Relaxed point defects in Mg2V2O7 (P21/c)

Each is one defect in a periodic cell, named by the atoms that it adds and removes. Nearby atoms may have rearranged, and its site needn't be the most stable one. Unless it was free, the lattice is the bulk crystal's, which may come from another functional.

One V vacancy (Mg16O56V15, net moment 1 μB), relaxed in r2SCAN:
87
Lattice="-4.8443 0 -9.2931 6.6024 -8.3879 0.0008 -18.0491 0 -9.2947" pbc="T T T"
O -19.325 -3.1 -17.644
O -21.044 -1.077 -17.182
Mg -14.592 -7.485 -16.886
O -16.918 -3.508 -16.262
V -15.575 -4.348 -15.669
O -18.488 -1.178 -15.667
O -14.383 -3.071 -15.088
O -14.168 -7.275 -14.877
Mg -9.522 -7.373 -14.283
O -15.99 -5.259 -14.326
V -12.888 -6.361 -14.22
O -16.181 -1.022 -13.952
O -11.55 -7.371 -13.931
V -14.852 -2.031 -13.624
Mg -18.201 -1.019 -13.599
O -11.765 -3.096 -13.544
O -13.582 -1.095 -12.993
O -13.34 -5.275 -12.783
O -15.286 -3.138 -12.502
Mg -8.844 -5.109 -12.265
O -9.238 -7.206 -12.231
Mg -15.456 -5.136 -12.25
V -12.145 -4.024 -12.186
O -10.782 -4.828 -11.6
O -17.814 -0.656 -11.58
O -11.189 -0.679 -11.61
V -9.845 -8.228 -11.024
V -3.23 -8.177 -11.02
O -12.748 -3.015 -10.968
O -6.21 -3.009 -11.033
Mg -13.086 -0.92 -10.981
O -6.657 -7.322 -10.702
O -8.599 -0.833 -10.643
O -15.236 -1.085 -10.445
O -8.416 -5.35 -10.259
O -10.23 -7.315 -9.652
Mg -3.82 -5.22 -9.659
O -3.621 -7.26 -9.586
V -7.141 -6.242 -9.58
V -0.51 -6.198 -9.568
Mg -10.359 -5.274 -9.615
O -3.868 -3.159 -9.361
O -5.847 -5.188 -9.25
O -12.385 -5.168 -9.225
O -10.144 -3.185 -9.229
Mg -5.905 -3.166 -9.002
V -15.742 -2.163 -9.023
Mg -12.535 -3.173 -8.936
O -6.136 -1.151 -8.92
O -12.622 -1.129 -8.917
O -9.156 -2.561 -8.598
O -8.084 -3.358 -8.308
O -1.061 -7.313 -8.157
O -7.604 -7.317 -8.134
Mg -3.114 -7.259 -7.644
O -10.12 -5.39 -7.562
O -3.528 -5.274 -7.583
V -13.004 -0.183 -7.574
V -6.493 -0.199 -7.573
O -4.991 -7.814 -7.011
O 1.48 -7.783 -7.002
O -5.556 -3.502 -6.97
V -4.181 -4.301 -6.372
O -7.179 -1.189 -6.377
Mg -7.469 -3.264 -6.262
Mg -0.853 -3.256 -6.33
O -7.598 -5.26 -6.05
O -0.982 -5.253 -6.09
O -2.957 -3.079 -5.804
O -2.716 -7.28 -5.632
Mg 1.903 -7.354 -4.958
V -1.445 -6.346 -4.963
O -4.548 -5.274 -5.04
O -4.747 -1.009 -4.721
O -0.133 -7.362 -4.645
V -3.416 -2 -4.358
O -0.33 -3.09 -4.294
Mg -6.746 -1.008 -4.278
O -2.119 -1.079 -3.753
O -1.928 -5.283 -3.527
O -3.857 -3.117 -3.251
O 2.18 -7.112 -2.967
V -0.734 -4.015 -2.938
O 0.626 -4.814 -2.352
Mg -1.787 -0.895 -1.7
O 4.859 -7.248 -1.398
O 3.06 -5.279 -0.927
